Relaxed structures from a DFT study of the reaction O-H* + SiH3(NiPr2) → O-SiH2(NiPr2)* + H2 (first ligand exchange) on α-cristobalite SiO2(101) with 4.9 single silanols per nm²

They can include metastable forms, forms that only their symmetry keeps from distorting, and reference structures, such as a clean host or a free molecule. Many lattices were held, and may come from another functional. Learned potentials proposed many of the starting structures, and made any amorphous part.

A slab (6 C, 33 H, 1 N, 64 O and 33 Si atoms), relaxed in r2SCAN+rVV10 with the first 40 atoms held:
137
Lattice="12.8567 0 0 -2.0524 12.6918 0 0 0 27.5" pbc="T T F"
H 7.08 2.814 6
H 3.353 5.987 6
H -0.375 9.16 6
H 8.755 12.333 6
H 1.73 0.184 6.474
H 10.859 3.357 6.474
H 7.132 6.53 6.474
H 3.405 9.703 6.474
O 5.86 1.102 7.332
O 2.133 4.275 7.332
O 11.262 7.448 7.332
O 7.535 10.621 7.332
Si 6.589 2.542 7.355
Si 2.862 5.715 7.355
Si -0.866 8.888 7.355
Si 8.264 12.061 7.355
Si 2.254 0.294 7.843
O 9.266 0.518 7.774
Si 11.383 3.467 7.843
O 5.539 3.691 7.774
Si 7.656 6.64 7.843
O 1.812 6.864 7.774
Si 3.929 9.813 7.843
O 10.942 10.037 7.774
O 0 2.816 7.898
O 9.129 5.989 7.898
O 5.402 9.162 7.898
O 1.675 12.335 7.898
Si 5.232 0.017 8.345
O 2.383 1.84 8.29
Si 1.505 3.19 8.345
O 11.512 5.013 8.29
Si 10.634 6.363 8.345
O 7.785 8.186 8.29
Si 6.907 9.536 8.345
O 4.058 11.358 8.29
O 7.806 2.577 8.414
O 4.078 5.75 8.414
O 0.351 8.923 8.414
O 9.48 12.096 8.414
Si 10.775 11.238 8.849
Si 9.107 1.721 8.852
O 10.41 2.676 8.865
Si 5.377 4.892 8.856
O 6.681 5.846 8.866
Si 1.65 8.068 8.855
O 2.956 9.018 8.867
O -0.773 12.187 8.869
O 5.271 0.622 9.839
O 1.544 3.83 9.825
O 10.671 7.004 9.823
O 6.921 10.164 9.832
O 10.521 10.661 10.337
O 8.927 1.156 10.354
O 5.18 4.323 10.358
O 1.439 7.52 10.362
O 0.122 2.101 11.194
O 9.193 5.325 11.199
Si 4.619 0.355 11.289
Si 0.878 3.534 11.258
Si 9.991 6.734 11.254
O 5.484 8.495 11.265
Si 6.266 9.916 11.284
O 1.776 11.632 11.269
O 3.594 1.568 11.6
O -0.175 4.71 11.605
O 8.974 7.936 11.6
O 5.256 11.125 11.633
Si 9.406 1.371 11.887
Si 5.649 4.515 11.898
Si 1.907 7.687 11.904
Si 11.039 10.829 11.858
O -0.35 10.181 12.002
O 10.879 0.758 12.13
O 7.13 3.917 12.129
O 3.386 7.083 12.112
O 9.524 2.937 12.272
O 5.751 6.076 12.302
O -1.676 12.388 12.27
O 5.767 0.376 12.427
Si 12.435 1.097 12.352
O 2.029 3.547 12.396
Si 8.674 4.306 12.357
O 11.146 6.721 12.389
Si 4.925 7.462 12.391
O 1.992 9.232 12.377
O 7.438 9.92 12.399
Si 1.16 10.624 12.383
Si 3.356 2.684 12.748
Si -0.396 5.845 12.739
O 8.355 0.602 12.834
O 4.612 3.701 12.84
O 0.879 6.833 12.82
Si 8.749 9.048 12.758
O 10.022 10.046 12.846
Si 5.069 12.251 12.794
O -0.174 1.818 13.799
O 8.896 5.033 13.806
O 1.26 11.424 13.785
O 5.072 8.147 13.861
H 0.741 1.783 14.119
H 3.35 1.022 14.23
O 3.018 1.93 14.157
H 9.799 4.979 14.152
O -0.732 5.123 14.164
H 8.663 7.368 14.228
H 5.971 8.247 14.201
O 8.444 8.308 14.176
H -0.437 4.207 14.257
H 4.569 10.706 14.324
O 4.983 11.573 14.259
H -0.241 8.93 14.519
H 0.96 11.036 14.661
H -1.198 11.859 14.736
H 1.366 8.432 15.087
C 0.31 8.506 15.364
H -0.059 7.489 15.526
C -1.508 11.791 15.781
H 10.755 10.881 15.9
H 10.69 12.638 15.992
H 3.176 10.045 16.113
H 2.615 12.418 16.238
N 0.662 10.73 16.39
H 2.295 0.065 16.515
C 0.135 9.351 16.615
C -0.301 11.822 16.712
H -0.938 9.456 16.802
Si 2.335 11.07 16.777
H 1.811 8.459 17.683
C 0.744 8.661 17.832
H 0.255 7.697 17.997
H 2.656 11.061 18.23
C -0.728 11.833 18.178
H 0.688 0.007 18.378
H -1.303 10.938 18.431
H 0.633 9.262 18.737
H 0.137 11.886 18.846

A slab (6 C, 33 H, 1 N, 64 O and 33 Si atoms), relaxed in r2SCAN+rVV10 with the first 40 atoms held:
137
Lattice="12.8567 0 0 -2.0524 12.6918 0 0 0 27.5" pbc="T T F"
H 7.08 2.814 6
H 3.353 5.987 6
H -0.375 9.16 6
H 8.755 12.333 6
H 1.73 0.184 6.474
H 10.859 3.357 6.474
H 7.132 6.53 6.474
H 3.405 9.703 6.474
O 5.86 1.102 7.332
O 2.133 4.275 7.332
O 11.262 7.448 7.332
O 7.535 10.621 7.332
Si 6.589 2.542 7.355
Si 2.862 5.715 7.355
Si -0.866 8.888 7.355
Si 8.264 12.061 7.355
Si 2.254 0.294 7.843
O 9.266 0.518 7.774
Si 11.383 3.467 7.843
O 5.539 3.691 7.774
Si 7.656 6.64 7.843
O 1.812 6.864 7.774
Si 3.929 9.813 7.843
O 10.942 10.037 7.774
O 0 2.816 7.898
O 9.129 5.989 7.898
O 5.402 9.162 7.898
O 1.675 12.335 7.898
Si 5.232 0.017 8.345
O 2.383 1.84 8.29
Si 1.505 3.19 8.345
O 11.512 5.013 8.29
Si 10.634 6.363 8.345
O 7.785 8.186 8.29
Si 6.907 9.536 8.345
O 4.058 11.358 8.29
O 7.806 2.577 8.414
O 4.078 5.75 8.414
O 0.351 8.923 8.414
O 9.48 12.096 8.414
Si 9.107 1.721 8.85
O 10.409 2.677 8.866
Si 5.377 4.889 8.854
O 6.679 5.847 8.867
Si 1.652 8.067 8.859
O 2.956 9.021 8.866
Si 10.778 11.238 8.852
O -0.774 12.191 8.867
O 5.272 0.663 9.816
O 1.533 3.833 9.824
O 10.667 7.006 9.823
O 6.887 10.175 9.832
O 8.929 1.149 10.35
O 5.18 4.282 10.34
O 10.553 10.671 10.348
O 1.471 7.521 10.372
Si 4.59 0.404 11.248
O 0.088 2.161 11.237
O 9.174 5.356 11.214
O 1.762 11.675 11.214
Si 0.867 3.582 11.266
Si 9.981 6.761 11.257
O 5.48 8.517 11.301
Si 6.257 9.938 11.3
O 3.552 1.605 11.555
O -0.15 4.79 11.603
O 8.974 7.975 11.589
O 5.244 11.137 11.69
Si 9.41 1.384 11.878
Si 5.652 4.491 11.877
Si 1.927 7.726 11.917
Si 11.062 10.863 11.874
O 10.873 0.763 12.145
O 7.133 3.898 12.125
O -0.319 10.245 12.051
O 9.536 2.953 12.242
O 5.756 6.059 12.225
O 3.394 7.11 12.181
O 2.036 9.287 12.33
O -1.669 12.427 12.269
O 5.749 0.453 12.373
Si 12.425 1.124 12.379
O 2.027 3.596 12.397
Si 8.672 4.312 12.355
O 11.132 6.757 12.395
Si 4.954 7.448 12.41
O 7.452 9.971 12.388
Si 1.206 10.673 12.37
Si 3.337 2.702 12.728
Si -0.392 5.911 12.749
Si 8.755 9.088 12.749
O 8.347 0.627 12.83
O 4.613 3.693 12.833
O 0.863 6.927 12.845
O 10.039 10.069 12.846
Si 5.027 12.314 12.778
O -0.191 1.814 13.84
O 8.89 5.009 13.817
O 1.335 11.481 13.77
O 5.198 8.033 13.902
H 3.238 0.973 14.12
O 2.995 1.913 14.116
H 0.726 1.784 14.153
H 9.796 4.97 14.156
O -0.726 5.179 14.168
H 6.117 8.181 14.166
O 8.408 8.347 14.159
H -0.39 4.283 14.288
H 8.704 7.433 14.256
O 4.789 11.696 14.252
H 1.906 11.22 14.547
H 2.974 8.94 14.697
H 7.929 11.832 14.731
H 8.421 11.518 15.194
H 5.561 0.924 15.363
H 1.385 9.051 15.483
Si 4.116 12.29 15.629
C 2.451 8.878 15.652
H 0.038 11.07 15.919
H 2.576 7.86 16.031
H 5.105 9.768 15.963
N 2.788 11.288 16.145
H 3.626 0.271 16.355
C 3.037 9.892 16.626
H 5.21 12.427 16.613
C 4.515 9.61 16.871
C 0.397 11.284 16.927
C 1.73 12.026 16.904
H 4.645 8.563 17.152
H -0.35 11.906 17.428
H 0.463 10.344 17.482
H 2.524 9.789 17.589
H 4.921 10.235 17.669
H 5.136 0.318 18.301
C 2.183 12.389 18.318
H 3.453 0.253 18.84
H 2.401 11.492 18.906

A slab (6 C, 33 H, 1 N, 64 O and 33 Si atoms), relaxed in r2SCAN+rVV10 with the first 40 atoms held:
137
Lattice="12.8567 0 0 -2.0524 12.6918 0 0 0 27.5" pbc="T T F"
H 7.08 2.814 6
H 3.353 5.987 6
H -0.375 9.16 6
H 8.755 12.333 6
H 1.73 0.184 6.474
H 10.859 3.357 6.474
H 7.132 6.53 6.474
H 3.405 9.703 6.474
O 5.86 1.102 7.332
O 2.133 4.275 7.332
O 11.262 7.448 7.332
O 7.535 10.621 7.332
Si 6.589 2.542 7.355
Si 2.862 5.715 7.355
Si -0.866 8.888 7.355
Si 8.264 12.061 7.355
Si 2.254 0.295 7.843
O 9.267 0.518 7.773
Si 11.383 3.467 7.843
O 5.539 3.691 7.773
Si 7.656 6.64 7.843
O 1.812 6.864 7.773
Si 3.929 9.813 7.843
O 10.941 10.037 7.773
O 0 2.816 7.898
O 9.129 5.989 7.898
O 5.402 9.162 7.898
O 1.675 12.335 7.898
Si 5.232 0.017 8.345
O 2.383 1.84 8.29
Si 1.505 3.19 8.345
O 11.512 5.013 8.29
Si 10.634 6.363 8.345
O 7.785 8.186 8.29
Si 6.907 9.536 8.345
O 4.058 11.358 8.29
O 7.806 2.577 8.414
O 4.078 5.75 8.414
O 0.351 8.923 8.414
O 9.481 12.096 8.414
Si 9.107 1.72 8.848
O 10.408 2.677 8.866
Si 5.377 4.893 8.858
O 6.682 5.846 8.867
Si 1.648 8.065 8.852
O 2.954 9.017 8.867
Si 10.782 11.239 8.851
O -0.773 12.196 8.865
O 5.266 0.651 9.827
O 1.538 3.83 9.824
O 10.63 6.992 9.833
O 6.933 10.162 9.829
O 8.925 1.129 10.339
O 1.421 7.5 10.348
O 5.172 4.337 10.363
O 10.6 10.667 10.351
O 0.062 2.171 11.223
O 1.77 11.641 11.216
Si 4.601 0.371 11.265
Si 0.864 3.579 11.262
O 9.197 5.354 11.308
Si 9.987 6.769 11.296
O 5.488 8.485 11.261
Si 6.273 9.904 11.274
O 3.571 1.568 11.608
O -0.146 4.787 11.603
O 8.986 7.987 11.647
O 5.232 11.1 11.594
Si 9.399 1.347 11.869
Si 5.649 4.51 11.904
Si 1.933 7.673 11.874
Si 11.087 10.886 11.88
O 3.402 7.035 12.038
O 10.87 0.735 12.133
O 7.121 3.885 12.11
O -0.303 10.258 12.125
O 9.507 2.91 12.248
O -1.637 12.456 12.247
O 5.757 6.063 12.343
O 2.074 9.234 12.288
O 5.748 0.365 12.404
Si 12.415 1.127 12.361
O 2.02 3.563 12.395
Si 8.657 4.279 12.402
O 11.174 6.783 12.394
Si 4.928 7.446 12.381
O 7.428 9.936 12.403
Si 1.246 10.618 12.366
Si 3.34 2.695 12.75
O 8.347 0.555 12.807
O 4.608 3.693 12.841
Si -0.377 5.905 12.758
O 0.901 6.894 12.846
Si 8.778 9.122 12.794
O 10.031 10.141 12.841
Si 5.043 12.22 12.751
O -0.225 1.808 13.833
O 1.469 11.327 13.824
O 8.795 4.876 13.903
O 5.135 8.088 13.861
H 4.954 9.029 13.989
H 0.689 1.79 14.156
O 2.995 1.966 14.168
H 9.681 5.109 14.209
O -0.709 5.174 14.173
H 2.366 11.259 14.181
O 4.842 11.444 14.16
H 3.319 1.063 14.28
H -0.425 4.258 14.271
O 8.646 8.489 14.276
H 7.882 7.928 14.442
H 7.541 11.504 14.574
H 6.773 1.836 14.886
H 5.258 11.856 14.987
H 9.008 12.395 14.993
H 9.117 1.183 15.111
C 8.061 12.015 15.386
C 9.291 0.483 15.937
H 8.303 11.277 16.156
Si 6.691 1.278 16.255
N 7.925 0.036 16.36
H 5.355 10.022 16.395
H 5.372 0.628 16.459
H 10.993 1.609 16.618
C 10.052 1.23 17.028
H 3.947 10.888 17.035
H 6.826 2.384 17.237
C 4.978 10.588 17.249
H 9.482 2.082 17.408
C 5.853 11.803 17.534
H 6.881 11.449 17.658
H 10.299 0.575 17.868
H 4.958 9.922 18.116
H 6.439 0.1 18.806
C 5.437 12.483 18.836
H 8.099 0.673 19.045
H 5.545 11.787 19.673

A slab (6 C, 33 H, 1 N, 64 O and 33 Si atoms), relaxed in r2SCAN+rVV10 with the first 40 atoms held:
137
Lattice="12.8567 0 0 -2.0524 12.6918 0 0 0 27.5" pbc="T T F"
H 7.08 2.814 6
H 3.353 5.987 6
H -0.375 9.16 6
H 8.755 12.333 6
H 1.73 0.184 6.474
H 10.859 3.357 6.474
H 7.132 6.53 6.474
H 3.405 9.703 6.474
O 5.86 1.102 7.332
O 2.133 4.275 7.332
O 11.262 7.448 7.332
O 7.535 10.621 7.332
Si 6.589 2.542 7.355
Si 2.862 5.715 7.355
Si -0.866 8.888 7.355
Si 8.264 12.061 7.355
Si 2.254 0.295 7.843
O 9.267 0.518 7.773
Si 11.383 3.467 7.843
O 5.539 3.691 7.773
Si 7.656 6.64 7.843
O 1.812 6.864 7.773
Si 3.929 9.813 7.843
O 10.941 10.037 7.773
O 0 2.816 7.898
O 9.129 5.989 7.898
O 5.402 9.162 7.898
O 1.675 12.335 7.898
Si 5.232 0.017 8.345
O 2.383 1.84 8.29
Si 1.505 3.19 8.345
O 11.512 5.013 8.29
Si 10.634 6.363 8.345
O 7.785 8.186 8.29
Si 6.907 9.536 8.345
O 4.058 11.358 8.29
O 7.806 2.577 8.414
O 4.078 5.75 8.414
O 0.351 8.923 8.414
O 9.481 12.096 8.414
Si 9.107 1.721 8.854
O 10.409 2.676 8.865
Si 5.378 4.893 8.854
O 6.682 5.847 8.866
Si 1.65 8.065 8.854
O 2.953 9.021 8.866
Si 10.78 11.237 8.855
O -0.774 12.193 8.866
O 5.243 0.646 9.832
O 1.52 3.825 9.827
O 10.657 7.005 9.823
O 6.932 10.177 9.822
O 8.92 1.161 10.358
O 5.174 4.331 10.355
O 1.456 7.486 10.35
O 10.58 10.664 10.354
O 0.058 2.161 11.249
O 9.187 5.335 11.22
O 5.443 8.516 11.217
Si 4.562 0.409 11.273
Si 0.839 3.582 11.264
Si 9.971 6.754 11.256
Si 6.238 9.929 11.252
O 1.703 11.694 11.252
O 3.564 1.634 11.606
O -0.183 4.79 11.587
O 8.945 7.96 11.578
O 5.222 11.143 11.569
Si 9.369 1.369 11.901
Si 5.642 4.545 11.893
Si 1.912 7.699 11.891
Si 11.035 10.866 11.898
O 7.113 3.934 12.132
O 10.84 0.769 12.174
O 3.386 7.098 12.151
O -0.351 10.258 12.154
O 9.478 2.932 12.301
O 5.764 6.11 12.276
O 2.027 9.267 12.262
O -1.709 12.43 12.282
O 5.715 0.408 12.41
Si 12.393 1.13 12.396
O 1.996 3.61 12.396
Si 8.656 4.319 12.377
O 11.124 6.774 12.392
Si 4.931 7.49 12.372
O 7.387 9.937 12.391
Si 1.195 10.645 12.388
Si -0.412 5.906 12.743
Si 8.71 9.07 12.737
Si 4.997 12.245 12.741
O 8.309 0.564 12.819
Si 3.325 2.758 12.751
O 4.589 3.761 12.839
O 0.856 6.908 12.83
O 9.976 10.072 12.832
O 8.87 5.055 13.819
O 5.166 8.21 13.821
O -0.215 1.821 13.855
O 1.422 11.316 13.856
O 8.367 8.317 14.143
O 4.705 11.474 14.146
H 0.699 1.787 14.176
O 2.967 2.05 14.174
H 9.746 4.943 14.217
O -0.751 5.173 14.157
H 8.684 7.41 14.243
H 6.071 8.156 14.164
H 4.984 10.549 14.203
H 2.325 11.271 14.202
H -0.418 4.277 14.287
H 3.431 1.237 14.404
H 7.701 12.152 14.529
H 6.972 1.654 15.069
H 10.157 2.489 15.063
H 8.362 10.734 15.373
C 8.151 11.804 15.461
H 9.113 12.314 15.583
C 10.039 2.876 16.079
H 9.115 3.464 16.121
H 10.871 3.554 16.295
H 6.281 11.533 16.447
Si 7.302 1.307 16.487
C 7.222 12.064 16.647
N 8.909 0.789 16.788
H 6.372 0.225 16.896
H 10.936 1.176 16.987
C 9.997 1.731 17.088
H 7.016 2.536 17.272
H 7.999 10.417 17.822
C 7.803 11.487 17.938
H 8.752 11.967 18.196
C 9.918 2.262 18.519
H 9.008 2.851 18.662
H 10.774 2.905 18.744
H 7.111 11.627 18.772
H 9.905 1.439 19.237

A slab (6 C, 33 H, 1 N, 64 O and 33 Si atoms), relaxed in r2SCAN+rVV10 with the first 40 atoms held:
137
Lattice="12.8567 0 0 -2.0524 12.6918 0 0 0 27.5" pbc="T T F"
H 7.08 2.814 6
H 3.353 5.987 6
H -0.375 9.16 6
H 8.755 12.333 6
H 1.73 0.184 6.474
H 10.859 3.357 6.474
H 7.132 6.53 6.474
H 3.405 9.703 6.474
O 5.86 1.102 7.332
O 2.133 4.275 7.332
O 11.262 7.448 7.332
O 7.535 10.621 7.332
Si 6.589 2.542 7.355
Si 2.862 5.715 7.355
Si -0.866 8.888 7.355
Si 8.264 12.061 7.355
Si 2.254 0.295 7.843
O 9.267 0.518 7.773
Si 11.383 3.467 7.843
O 5.539 3.691 7.773
Si 7.656 6.64 7.843
O 1.812 6.864 7.773
Si 3.929 9.813 7.843
O 10.941 10.037 7.773
O 0 2.816 7.898
O 9.129 5.989 7.898
O 5.402 9.162 7.898
O 1.675 12.335 7.898
Si 5.232 0.017 8.345
O 2.383 1.84 8.29
Si 1.505 3.19 8.345
O 11.512 5.013 8.29
Si 10.634 6.363 8.345
O 7.785 8.186 8.29
Si 6.907 9.536 8.345
O 4.058 11.358 8.29
O 7.806 2.577 8.414
O 4.078 5.75 8.414
O 0.351 8.923 8.414
O 9.481 12.096 8.414
Si 9.105 1.719 8.853
O 10.408 2.675 8.866
Si 5.378 4.892 8.856
O 6.681 5.848 8.866
Si 1.651 8.066 8.856
O 2.954 9.021 8.866
Si 10.78 11.24 8.852
O -0.773 12.194 8.866
O 5.254 0.657 9.824
O 1.531 3.832 9.822
O 10.643 6.999 9.829
O 6.925 10.175 9.824
O 8.91 1.139 10.349
O 5.185 4.32 10.356
O 1.457 7.506 10.361
O 10.58 10.673 10.352
O 0.036 2.176 11.213
O 5.459 8.51 11.235
O 1.73 11.676 11.215
Si 4.568 0.404 11.257
Si 0.837 3.585 11.252
O 9.162 5.357 11.254
Si 9.967 6.764 11.272
Si 6.238 9.933 11.259
O 3.544 1.612 11.58
O -0.179 4.798 11.569
O 8.968 7.988 11.609
O 5.216 11.14 11.581
Si 9.365 1.356 11.889
Si 5.636 4.525 11.901
Si 1.914 7.707 11.904
Si 11.043 10.898 11.888
O -0.346 10.284 12.145
O 10.839 0.754 12.152
O 7.108 3.924 12.167
O 3.389 7.112 12.158
O 9.483 2.925 12.254
O 5.749 6.091 12.282
O 2.015 9.271 12.303
O -1.688 12.465 12.261
O 5.718 0.425 12.394
Si 12.384 1.149 12.369
O 1.986 3.59 12.392
Si 8.657 4.306 12.391
O 11.129 6.771 12.399
Si 4.938 7.483 12.387
O 7.392 9.962 12.394
Si 1.203 10.662 12.375
Si 3.31 2.724 12.738
Si -0.407 5.899 12.739
Si 4.991 12.253 12.743
O 8.308 0.568 12.828
O 4.575 3.729 12.831
O 0.866 6.894 12.832
Si 8.721 9.114 12.751
O 9.98 10.127 12.834
O -0.233 1.862 13.818
O 5.179 8.187 13.839
O 1.423 11.408 13.81
O 8.905 4.974 13.857
O 2.964 1.977 14.145
O -0.74 5.135 14.14
H 0.671 1.794 14.162
H -0.424 4.225 14.228
H 9.818 4.936 14.177
H 6.085 8.138 14.179
O 8.372 8.409 14.178
H 2.287 11.294 14.232
O 4.663 11.518 14.156
H 3.298 1.077 14.257
H 4.988 10.618 14.282
H 8.82 7.582 14.389
H -1.413 9.146 14.709
H -0.113 7.967 14.928
H -0.912 11.639 14.92
H 11.089 7.531 15.366
C -1.041 8.352 15.358
H 2.201 8.677 15.615
C -1.349 11.718 15.918
H 10.615 11.085 15.955
H 0.373 0.058 16.077
H 2.545 10.948 16.385
Si 1.876 9.656 16.691
C -0.784 8.862 16.774
N 0.194 9.961 16.784
H 0.536 11.99 16.868
C -0.326 11.321 16.981
H 11.132 9.261 17.172
H 0.573 7.253 17.323
H -1.114 6.933 17.709
C -0.351 7.717 17.686
H 2.505 9.126 17.934
C -0.883 11.527 18.391
H -1.192 12.566 18.536
H -1.759 10.897 18.569
H -0.179 8.068 18.706
H -0.129 11.281 19.143

A slab (6 C, 33 H, 1 N, 64 O and 33 Si atoms), relaxed in r2SCAN+rVV10 with the first 40 atoms held:
137
Lattice="12.8567 0 0 -2.0524 12.6918 0 0 0 27.5" pbc="T T F"
H 7.08 2.814 6
H 3.353 5.987 6
H -0.375 9.16 6
H 8.755 12.333 6
H 1.73 0.184 6.474
H 10.859 3.357 6.474
H 7.132 6.53 6.474
H 3.405 9.703 6.474
O 5.86 1.102 7.332
O 2.133 4.275 7.332
O 11.262 7.448 7.332
O 7.535 10.621 7.332
Si 6.589 2.542 7.355
Si 2.862 5.715 7.355
Si -0.866 8.888 7.355
Si 8.264 12.061 7.355
Si 2.254 0.294 7.843
O 9.266 0.518 7.774
Si 11.383 3.467 7.843
O 5.539 3.691 7.774
Si 7.656 6.64 7.843
O 1.812 6.864 7.774
Si 3.929 9.813 7.843
O 10.942 10.037 7.774
O 0 2.816 7.898
O 9.129 5.989 7.898
O 5.402 9.162 7.898
O 1.675 12.335 7.898
Si 5.232 0.017 8.345
O 2.383 1.84 8.29
Si 1.505 3.19 8.345
O 11.512 5.013 8.29
Si 10.634 6.363 8.345
O 7.785 8.186 8.29
Si 6.907 9.536 8.345
O 4.058 11.358 8.29
O 7.806 2.577 8.414
O 4.078 5.75 8.414
O 0.351 8.923 8.414
O 9.48 12.096 8.414
Si 1.648 8.065 8.849
Si 9.105 1.718 8.854
O 10.408 2.674 8.866
Si 5.377 4.892 8.853
O 6.68 5.847 8.867
O 2.954 9.018 8.868
Si 10.782 11.24 8.853
O -0.773 12.196 8.864
O 5.26 0.663 9.824
O 1.543 3.838 9.82
O 10.632 7.001 9.829
O 6.93 10.154 9.835
O 8.912 1.133 10.348
O 5.178 4.308 10.348
O 1.422 7.484 10.338
O 10.608 10.68 10.358
O 0.063 2.175 11.204
Si 0.855 3.587 11.25
O 1.78 11.673 11.235
Si 4.599 0.408 11.267
O 9.169 5.369 11.274
Si 9.97 6.779 11.284
O 5.458 8.531 11.297
Si 6.275 9.929 11.289
O 3.568 1.605 11.61
O -0.165 4.792 11.577
O 8.978 8.003 11.634
O 5.269 11.158 11.598
Si 9.39 1.361 11.88
Si 5.649 4.522 11.884
Si 1.921 7.678 11.864
Si 11.089 10.906 11.89
O 10.865 0.752 12.125
O 7.115 3.902 12.136
O 3.383 7.031 12.064
O -0.299 10.29 12.145
O 9.507 2.931 12.228
O 5.757 6.087 12.26
O 2.061 9.241 12.251
O -1.646 12.475 12.261
O 5.755 0.436 12.4
Si 12.407 1.148 12.357
O 2.005 3.593 12.391
Si 8.659 4.298 12.386
O 11.148 6.771 12.393
Si 4.912 7.463 12.389
O 7.431 9.95 12.417
Si 1.256 10.636 12.374
Si 3.33 2.735 12.746
Si -0.394 5.901 12.737
O 8.346 0.585 12.845
O 4.593 3.743 12.839
O 0.876 6.904 12.831
Si 8.781 9.13 12.794
O 10.035 10.146 12.843
Si 5.031 12.269 12.751
O -0.233 1.871 13.807
O 5.115 8.142 13.842
O 1.505 11.314 13.838
O 8.835 4.92 13.873
H 2.425 11.3 14.147
H 0.668 1.82 14.16
O 2.991 2.027 14.176
H -0.474 4.218 14.211
H 9.732 5.121 14.169
O -0.691 5.158 14.156
O 4.676 11.539 14.166
H 3.345 1.141 14.321
O 8.667 8.476 14.268
H 7.933 7.872 14.423
H 5.114 10.698 14.352
H 6.295 5.902 14.623
H 2.778 6.403 14.711
H 4.826 7.653 14.678
H 2.851 8.902 14.936
H 1.229 8.231 15.144
H 4.231 4.904 15.547
C 2.229 8.276 15.58
H 6.671 4.528 15.654
C 6.26 5.54 15.651
C 2.785 6.865 15.71
N 4.22 6.896 16.129
C 4.842 5.536 16.205
H 0.859 6.064 16.221
H 6.924 6.161 16.261
H 2.183 4.981 16.639
C 1.88 6.029 16.61
H 2.134 8.764 16.557
H 4.635 9.437 16.73
Si 4.707 8.083 17.324
H 5.169 3.888 17.565
C 4.833 4.928 17.608
H 1.872 6.419 17.633
H 6.112 7.801 17.686
H 3.844 4.948 18.066
H 5.525 5.464 18.266
H 3.881 8.074 18.56

A slab (6 C, 31 H, 1 N, 64 O and 33 Si atoms), relaxed in r2SCAN+rVV10 with the first 40 atoms held:
135
Lattice="12.8567 0 0 -2.0524 12.6918 0 0 0 27.5" pbc="T T F"
H 7.08 2.814 6
H 3.353 5.987 6
H -0.375 9.16 6
H 8.755 12.333 6
H 1.73 0.184 6.474
H 10.859 3.357 6.474
H 7.132 6.53 6.474
H 3.405 9.703 6.474
O 5.86 1.102 7.332
O 2.133 4.275 7.332
O 11.262 7.448 7.332
O 7.535 10.621 7.332
Si 6.589 2.542 7.355
Si 2.862 5.715 7.355
Si -0.866 8.888 7.355
Si 8.264 12.061 7.355
Si 2.254 0.295 7.843
O 9.267 0.518 7.773
Si 11.383 3.467 7.843
O 5.539 3.691 7.773
Si 7.656 6.64 7.843
O 1.812 6.864 7.773
Si 3.929 9.813 7.843
O 10.941 10.037 7.773
O 0 2.816 7.898
O 9.129 5.989 7.898
O 5.402 9.162 7.898
O 1.675 12.335 7.898
Si 5.232 0.017 8.345
O 2.383 1.84 8.29
Si 1.505 3.19 8.345
O 11.512 5.013 8.29
Si 10.634 6.363 8.345
O 7.785 8.186 8.29
Si 6.907 9.536 8.345
O 4.058 11.358 8.29
O 7.806 2.577 8.414
O 4.078 5.75 8.414
O 0.351 8.923 8.414
O 9.481 12.096 8.414
Si 10.776 11.239 8.849
Si 9.107 1.72 8.851
O 10.409 2.676 8.865
Si 5.379 4.893 8.853
O 6.681 5.848 8.865
Si 1.649 8.065 8.855
O 2.954 9.019 8.867
O -0.773 12.188 8.868
O 5.249 0.627 9.842
O 1.548 3.827 9.824
O 10.669 7.006 9.823
O 6.926 10.174 9.826
O 8.918 1.15 10.35
O 10.533 10.67 10.341
O 5.19 4.325 10.355
O 1.446 7.492 10.355
O 0.108 2.123 11.21
O 9.199 5.332 11.21
O 5.464 8.51 11.235
Si 4.606 0.381 11.302
Si 0.875 3.551 11.258
Si 9.995 6.742 11.259
Si 6.258 9.924 11.269
O 1.745 11.667 11.284
O 3.6 1.602 11.642
O -0.162 4.745 11.584
O 8.982 7.949 11.603
O 5.248 11.133 11.617
Si 9.402 1.364 11.881
Si 5.669 4.537 11.889
Si 1.917 7.676 11.894
Si 11.041 10.848 11.866
O -0.351 10.195 12.024
O 10.875 0.747 12.114
O 7.141 3.925 12.132
O 3.397 7.076 12.117
O 9.529 2.931 12.26
O 5.782 6.102 12.275
O 2.013 9.232 12.315
O -1.67 12.406 12.279
O 5.764 0.389 12.43
Si 12.424 1.106 12.359
O 2.021 3.573 12.398
Si 8.688 4.304 12.363
O 11.151 6.732 12.391
Si 4.936 7.475 12.373
O 7.422 9.924 12.392
Si 1.171 10.612 12.373
Si -0.389 5.858 12.739
O 8.35 0.598 12.831
Si 3.36 2.742 12.767
O 4.621 3.752 12.839
O 0.88 6.858 12.837
Si 8.74 9.065 12.754
O 10.005 10.073 12.84
Si 5.061 12.248 12.785
O -0.215 1.828 13.808
O 8.918 5.011 13.818
O 5.115 8.176 13.834
O 1.305 11.289 13.826
O -0.722 5.103 14.147
H 0.672 1.74 14.186
O 3.016 2.074 14.212
H -0.426 4.186 14.225
H 9.821 4.95 14.164
H 6.016 8.194 14.187
O 8.41 8.336 14.172
O 4.925 11.553 14.238
H 8.73 7.432 14.285
H 4.765 10.602 14.269
H -0.988 8.742 14.359
H 3.597 1.379 14.543
H -1.723 11.548 15.024
H 11.668 7.289 15.361
C -1.087 8.378 15.385
H 2.738 9.975 15.44
Si 1.611 10.932 15.414
H 1.469 0.079 15.615
H 1.016 8.364 15.726
H 10.842 8.788 15.796
C -1.345 12.043 15.922
H 1.954 12.25 15.999
C 0.126 8.773 16.224
N 0.321 10.235 16.268
H 10.691 12.6 16.382
C -0.752 11.028 16.895
H -1.551 10.326 17.158
H -0.007 7.075 17.556
C 0.068 8.164 17.622
H 0.499 12.433 17.979
H 0.964 8.417 18.192
H -0.805 8.521 18.178
C -0.284 11.697 18.185
H -1.113 12.217 18.674
H 0.121 10.958 18.879
